Relaxed crystal structures

AgNiF3 (R-3), relaxed in r2SCAN:
{"group": "R-3", "cell": {"a": 5.259, "c": 16.759}, "sites": [["Ag", "6c", 0, 0, 0.3517], ["Ni", "6c", 0, 0, 0.1631], ["F", "18f", 0.3265, 0.035, 0.2336]]}

KNiF2 (P4/mmm), relaxed in r2SCAN:
{"group": "P4/mmm", "cell": {"a": 4.035, "c": 3.633}, "sites": [["Ni", "1a", 0, 0, 0], ["K", "1d", 0.5, 0.5, 0.5], ["F", "2f", 0, 0.5, 0]]}

NaNiF2 (P4/mmm), relaxed in r2SCAN:
{"group": "P4/mmm", "cell": {"a": 3.993, "c": 2.969}, "sites": [["Ni", "1a", 0, 0, 0], ["Na", "1d", 0.5, 0.5, 0.5], ["F", "2f", 0, 0.5, 0]]}

NiF (I-4m2), relaxed in r2SCAN:
{"group": "I-4m2", "cell": {"a": 4.046, "c": 2.667}, "sites": [["Ni", "2a", 0, 0, 0], ["F", "2c", 0, 0.5, 0.25]]}
